Relaxed structures: Pm-3m NbRh3(111) on Pm-3m TiIr3(111)

1 cell of NbRh3(111) on 1 of TiIr3(111), with [01-1] along [10-1]; the film is strained by −0.5% and −0.5% in the plane and +0.5% along its normal. The learned potential PET-MAD placed the film on the substrate, for up to three pairs of terminations. DFT then relaxed up to 6 Å on each side of the interface, with the rest of the substrate held and the rest of the film rigid, and the same atoms of each slab alone.

The interface (18 Ir, 6 Nb, 18 Rh and 6 Ti atoms), relaxed in r2SCAN+rVV10:
48
Lattice="5.4317 0 0 -2.7159 4.704 0 0 0 38.4" pbc="T T F"
Ir -0.001 1.583 7.018
Ir -1.341 3.908 7.018
Ir 1.342 3.908 7.018
Ti 2.719 1.567 7.116
Ti -0.005 3.139 9.134
Ir 1.356 0.784 9.19
Ir 4.077 0.782 9.19
Ir 2.717 3.139 9.189
Ti 0 0 11.409
Ir 2.716 0 11.409
Ir -1.358 2.352 11.409
Ir 1.358 2.352 11.409
Ir 0.002 1.564 13.622
Ti 2.717 1.567 13.624
Ir -1.359 3.92 13.625
Ir 1.361 3.919 13.622
Ir 1.359 0.78 15.847
Ir 4.077 0.78 15.847
Ti 0.001 3.134 15.807
Ir 2.719 3.135 15.847
Ti -2.714 4.7 18.019
Ir -1.349 2.351 18.067
Ir 1.354 2.352 18.061
Ir 0.003 4.693 18.067
Rh 0.004 1.557 20.292
Nb 2.719 1.563 20.252
Rh -1.361 3.919 20.291
Rh 1.367 3.917 20.292
Rh 1.361 0.777 22.525
Rh 4.077 0.778 22.527
Nb 0.003 3.13 22.476
Rh 2.72 3.131 22.525
Nb 2.717 4.699 24.741
Rh -1.355 2.346 24.75
Rh 1.361 2.346 24.75
Rh 0.003 4.698 24.75
Rh 0.003 1.563 26.969
Nb 2.719 1.563 26.969
Rh -1.355 3.915 26.969
Rh 1.361 3.915 26.969
Rh 1.363 0.778 29.192
Rh 4.073 0.781 29.192
Rh 2.715 3.127 29.192
Nb -0.002 3.128 29.298
Nb -2.711 4.702 31.31
Rh -1.345 2.361 31.408
Rh 1.339 2.352 31.405
Rh 0.006 4.679 31.408

The strained slab of Pm-3m NbRh3(111) alone (6 Nb and 18 Rh atoms), relaxed in r2SCAN+rVV10:
24
Lattice="5.4317 0 0 -2.7159 4.704 0 0 0 25.6" pbc="T T F"
Rh -0.006 1.577 7.257
Rh -1.361 3.914 7.262
Rh 1.341 3.908 7.258
Nb 2.709 1.564 7.356
Nb 0 3.128 9.341
Rh 1.362 0.779 9.47
Rh 4.071 0.778 9.469
Rh 2.715 3.123 9.47
Rh -1.355 2.346 11.683
Rh 1.352 2.347 11.679
Rh -0.001 4.692 11.683
Nb 2.713 4.698 11.721
Rh 0.001 1.56 13.905
Nb 2.716 1.56 13.905
Rh -1.357 3.912 13.905
Rh 1.358 3.912 13.905
Rh 1.361 0.774 16.128
Rh 4.071 0.777 16.128
Rh 2.713 3.124 16.128
Nb -0.005 3.124 16.233
Nb 2.718 4.698 18.245
Rh 1.336 2.348 18.341
Rh -1.347 2.357 18.344
Rh 0.004 4.676 18.344
